Trigonal Li2TiI6 from first principles

Li2TiI6 was built from Li2HfBr6 (P-31m; itself a constructed crystal) by replacing Hf by Ti, then replacing Br by I.

Method
VASP relaxed the cell in HSE06+D3, with PBE PAW potentials (Li_sv, Ti_sv, I_GW), a 520 eV cutoff, Gaussian smearing of 0.02 eV, 25% exact exchange screened at 0.2 1/Å, and energies, forces and stresses corrected to twice the k-points along each axis by r2SCAN's change. A copy was also relaxed with r2SCAN+D3(BJ) (VASP).

Computing times, on virtual CPUs of a shared Intel Xeon server
Method | k-points | One run
HSE06+D3 (VASP) | 3×3×3 | 7.2 min on 8 CPUs
r2SCAN+D3(BJ) (VASP) | 5×5×4 | 5 min on 1 CPU
r2SCAN+rVV10 (VASP) | 5×5×4 | 7.9 min on 1 CPU
r2SCAN-L (VASP) | 5×5×4 | 5.2 min on 1 CPU
CAM-B3LYP (VASP) | 3×3×2 | 3 min on 8 CPUs
One run is the wall time to compute the 9-atom cell from scratch, at fixed geometry with those k-points, plus any analysis of its bands, orbitals and charges, which differs between methods. Semilocal runs correct the energies, forces and stresses of HSE06+D3 (VASP) for a coarse k-mesh, and a single run's time leaves them out.

Spin-orbit coupling is left out of the properties listed below, though the crystal holds I. The formation energy's elemental references include the I2 molecule. HSE06+D3 (VASP): In tests on layered crystals, this functional mostly had a layer's own lattice within 1%, but put the layers 2 to 3% too far apart. The HSE06+D3 k-mesh is coarse, which can put its gap about 0.05 eV off.

Properties
Property | Method and value
Band gap (eV) | HSE06+D3 gives 1.84, r2SCAN+D3(BJ) gives 1.05
Formation energy (eV/atom) | r2SCAN+D3(BJ) gives −1.335
Volume per atom (Å³) | HSE06+D3 gives 33.46, r2SCAN+D3(BJ) gives 32.40

In HSE06+D3 the gap is nearly direct; the valence edge is mainly I p. CAM-B3LYP typically makes a semiconductor's gap 2.5 eV too wide. The hybrid CAM-B3LYP in the program VASP disagrees on the band gap, giving 4.55 eV. The machine-learned potential PET-OMAD-S+D3(BJ) disagrees on the volume per atom, giving 28.19 Å³.

Stability
At 0 K, the machine-learned potential PET-OMAD-S+D3(BJ) finds no imaginary vibration in a supercell of 72 atoms.

Structure
The crystal is trigonal (P-31m). Its primitive cell in fractional coordinates:
a, b, c = 7.098, 7.098, 6.9 Å; α, β, γ = 90°, 90°, 120°
Li 0.3333 0.6667 0
Li 0.6667 0.3333 0
I 0.313 0 0.2333
I 0.687 0 0.7667
I 0 0.313 0.2333
I 0 0.687 0.7667
I 0.687 0.687 0.2333
I 0.313 0.313 0.7667
Ti 0 0 0